Relaxed structures: Cu2MoBr6

In a sheet of Cu2MoBr6, one Br atom in 24 was replaced by S, Cl or Te. All runs used one cell of 36 atoms, in which the atoms and the in-plane lattice relaxed.

A sheet of Cu2MoBr6, spin-polarized, relaxed in PBEsol:
36
Lattice="13.0853 0 0 -6.5426 11.3322 0 0 0 16.0597" pbc="T T F"
Br 4.495 0.072 6.531
Br 11.038 0.072 6.531
Br 1.086 1.737 6.531
Br 7.629 1.737 6.531
Br 4.233 3.857 6.531
Br 10.775 3.857 6.531
Br 1.224 5.738 6.531
Br 7.766 5.738 6.531
Br -2.185 7.403 6.531
Br 4.358 7.403 6.531
Br 0.961 9.523 6.531
Br 7.504 9.523 6.531
Cu 0 3.777 6.76
Cu 6.543 3.777 6.76
Cu -3.271 9.443 6.76
Cu 3.271 9.443 6.76
Mo 0 0 8.03
Mo 6.543 0 8.03
Mo -3.271 5.666 8.03
Mo 3.271 5.666 8.03
Cu 3.271 1.889 9.299
Cu 9.814 1.889 9.299
Cu 0 7.555 9.299
Cu 6.543 7.555 9.299
Br -0.961 1.809 9.529
Br 5.581 1.809 9.529
Br 2.185 3.929 9.529
Br 8.727 3.929 9.529
Br -1.224 5.594 9.529
Br 5.319 5.594 9.529
Br -4.233 7.476 9.529
Br 2.31 7.476 9.529
Br -1.086 9.595 9.529
Br 5.456 9.595 9.529
Br -4.495 11.26 9.529
Br 2.048 11.26 9.529

A sheet of Cu2MoBr6, spin-polarized, relaxed in r2SCAN:
36
Lattice="13.3055 0 0 -6.6528 11.5229 0 0 0 16.0597" pbc="T T F"
Br 4.575 0.046 6.501
Br 11.228 0.046 6.501
Br 1.079 1.776 6.501
Br 7.731 1.776 6.501
Br 4.325 3.939 6.501
Br 10.978 3.939 6.501
Br 1.249 5.807 6.501
Br 7.902 5.807 6.501
Br -2.248 7.538 6.501
Br 4.405 7.538 6.501
Br 0.999 9.701 6.501
Br 7.652 9.701 6.501
Cu 0 3.841 6.785
Cu 6.653 3.841 6.785
Cu -3.326 9.602 6.785
Cu 3.326 9.602 6.785
Mo 0 0 8.03
Mo 6.653 0 8.03
Mo -3.326 5.761 8.03
Mo 3.326 5.761 8.03
Cu 3.326 1.92 9.275
Cu 9.979 1.92 9.275
Cu 0 7.682 9.275
Cu 6.653 7.682 9.275
Br -0.999 1.822 9.559
Br 5.654 1.822 9.559
Br 2.248 3.985 9.559
Br 8.901 3.985 9.559
Br -1.249 5.716 9.559
Br 5.404 5.716 9.559
Br -4.325 7.584 9.559
Br 2.327 7.584 9.559
Br -1.079 9.747 9.559
Br 5.574 9.747 9.559
Br -4.575 11.477 9.559
Br 2.078 11.477 9.559

A sheet of Cu2MoBr6, spin-polarized, relaxed in HISS:
36
Lattice="13.3935 0 0 -6.6968 11.5991 0 0 0 16.0597" pbc="T T F"
Br 4.647 0.058 6.536
Br 11.343 0.058 6.536
Br 1.075 1.747 6.536
Br 7.772 1.747 6.536
Br 4.323 3.995 6.536
Br 11.02 3.995 6.536
Br 1.298 5.857 6.536
Br 7.995 5.857 6.536
Br -2.273 7.546 6.536
Br 4.424 7.546 6.536
Br 0.975 9.795 6.536
Br 7.672 9.795 6.536
Cu 0 3.866 6.764
Cu 6.697 3.866 6.764
Cu -3.348 9.666 6.764
Cu 3.348 9.666 6.764
Mo 0 0 8.03
Mo 6.697 0 8.03
Mo -3.348 5.8 8.03
Mo 3.348 5.8 8.03
Cu 3.348 1.933 9.296
Cu 10.045 1.933 9.296
Cu 0 7.733 9.296
Cu 6.697 7.733 9.296
Br -0.975 1.804 9.524
Br 5.722 1.804 9.524
Br 2.273 4.053 9.524
Br 8.97 4.053 9.524
Br -1.298 5.742 9.524
Br 5.399 5.742 9.524
Br -4.323 7.604 9.524
Br 2.373 7.604 9.524
Br -1.075 9.853 9.524
Br 5.622 9.853 9.524
Br -4.647 11.541 9.524
Br 2.05 11.541 9.524

A sheet of Cu2MoBr6, spin-polarized, relaxed in HSE06:
36
Lattice="13.468 0 0 -6.734 11.6636 0 0 0 16.0597" pbc="T T F"
Br 4.679 0.037 6.526
Br 11.413 0.037 6.526
Br 1.06 1.761 6.526
Br 7.794 1.761 6.526
Br 4.362 4.034 6.526
Br 11.096 4.034 6.526
Br 1.312 5.869 6.526
Br 8.046 5.869 6.526
Br -2.307 7.593 6.526
Br 4.427 7.593 6.526
Br 0.995 9.865 6.526
Br 7.729 9.865 6.526
Cu 0 3.888 6.728
Cu 6.734 3.888 6.728
Cu -3.367 9.72 6.728
Cu 3.367 9.72 6.728
Mo 0 0 8.03
Mo 6.734 0 8.03
Mo -3.367 5.832 8.03
Mo 3.367 5.832 8.03
Cu 3.367 1.944 9.332
Cu 10.101 1.944 9.332
Cu 0 7.776 9.332
Cu 6.734 7.776 9.332
Br -0.995 1.798 9.533
Br 5.739 1.798 9.533
Br 2.307 4.071 9.533
Br 9.041 4.071 9.533
Br -1.312 5.795 9.533
Br 5.422 5.795 9.533
Br -4.362 7.63 9.533
Br 2.372 7.63 9.533
Br -1.06 9.903 9.533
Br 5.674 9.903 9.533
Br -4.679 11.626 9.533
Br 2.055 11.626 9.533

Cl substituting for Br in a sheet of Cu2MoBr6, 1 in 24, spin-polarized, relaxed in PBEsol:
36
Lattice="13.0892 -0.0104 0 -6.5536 11.2953 0 0 0 16.0597" pbc="T T F"
Br 4.495 0.088 6.542
Br 11.037 0.085 6.532
Br 7.637 1.733 6.529
Br 4.226 3.811 6.526
Br 10.79 3.828 6.529
Br 1.208 5.661 6.529
Br 7.775 5.718 6.511
Br -2.181 7.388 6.517
Br 4.338 7.363 6.509
Br 0.954 9.483 6.528
Br 7.502 9.541 6.495
Cl 0.981 1.726 6.675
Cu 6.536 3.768 6.75
Cu 0.012 3.685 6.805
Cu -3.284 9.416 6.755
Cu 3.268 9.412 6.751
Mo -0.005 0.026 8.033
Mo 6.55 0 8.026
Mo 3.264 5.626 8.019
Mo -3.268 5.652 8.016
Cu 3.301 1.877 9.314
Cu 9.814 1.883 9.31
Cu -0.003 7.529 9.291
Cu 6.552 7.515 9.281
Br 5.606 1.805 9.544
Br 2.185 3.901 9.537
Br 8.718 3.918 9.518
Br -1.228 5.571 9.522
Br 5.316 5.564 9.515
Br 2.306 7.445 9.509
Br -4.229 7.47 9.509
Br -1.094 9.563 9.528
Br 5.455 9.55 9.506
Br -4.502 11.228 9.518
Br 2.044 11.212 9.525
Br -0.97 1.803 9.572

Cl substituting for Br in a sheet of Cu2MoBr6, 1 in 24, spin-polarized, relaxed in HISS:
36
Lattice="13.4058 -0.0116 0 -6.713 11.5546 0 0 0 16.0597" pbc="T T F"
Br 4.655 0.066 6.541
Br 11.342 0.086 6.544
Br 7.785 1.736 6.526
Br 4.322 3.954 6.533
Br 11.03 3.962 6.519
Br 1.291 5.777 6.529
Br 7.999 5.838 6.523
Br -2.28 7.528 6.528
Br 4.412 7.51 6.519
Br 0.966 9.743 6.532
Br 7.666 9.817 6.486
Cl 0.974 1.74 6.707
Cu 6.697 3.849 6.748
Cu 3.344 9.637 6.741
Cu -0.006 3.787 6.815
Cu -3.378 9.637 6.77
Mo -0.003 0.027 8.035
Mo 6.708 -0.003 8.025
Mo -3.35 5.779 8.014
Mo 3.343 5.758 8.018
Cu 3.378 1.915 9.323
Cu 10.062 1.915 9.295
Cu -0.006 7.699 9.291
Cu 6.719 7.678 9.273
Br 5.749 1.805 9.529
Br 2.275 4.02 9.53
Br 8.974 4.03 9.506
Br -1.299 5.706 9.509
Br 5.394 5.711 9.515
Br -4.319 7.587 9.512
Br 2.368 7.567 9.502
Br -1.086 9.812 9.524
Br 5.635 9.798 9.495
Br -4.647 11.49 9.515
Br 2.043 11.483 9.519
Br -0.981 1.786 9.585

Cl substituting for Br in a sheet of Cu2MoBr6, 1 in 24, spin-polarized, relaxed in HSE06:
36
Lattice="13.4802 -0.0126 0 -6.751 11.617 0 0 0 16.0597" pbc="T T F"
Br 4.69 0.044 6.529
Br 11.41 0.068 6.535
Br 7.809 1.75 6.514
Br 4.363 3.991 6.525
Br 11.103 3.999 6.504
Br 1.307 5.783 6.518
Br 8.048 5.852 6.515
Br -2.315 7.575 6.52
Br 4.416 7.555 6.511
Br 0.987 9.81 6.524
Br 7.721 9.891 6.47
Cl 0.958 1.759 6.705
Cu 6.737 3.869 6.712
Cu -3.4 9.691 6.736
Cu 3.364 9.687 6.705
Cu -0.011 3.806 6.783
Mo -0.004 0.026 8.036
Mo 6.745 -0.003 8.024
Mo -3.369 5.81 8.013
Mo 3.362 5.788 8.02
Cu 10.12 1.925 9.329
Cu -0.009 7.741 9.326
Cu 6.759 7.717 9.308
Cu 3.393 1.925 9.357
Br 5.764 1.8 9.534
Br 2.31 4.038 9.545
Br 9.044 4.046 9.514
Br -1.311 5.754 9.515
Br 5.416 5.763 9.527
Br -4.354 7.611 9.525
Br 2.363 7.593 9.508
Br 5.687 9.843 9.503
Br -1.073 9.86 9.534
Br -4.678 11.568 9.523
Br 2.045 11.567 9.529
Br -1.001 1.776 9.6
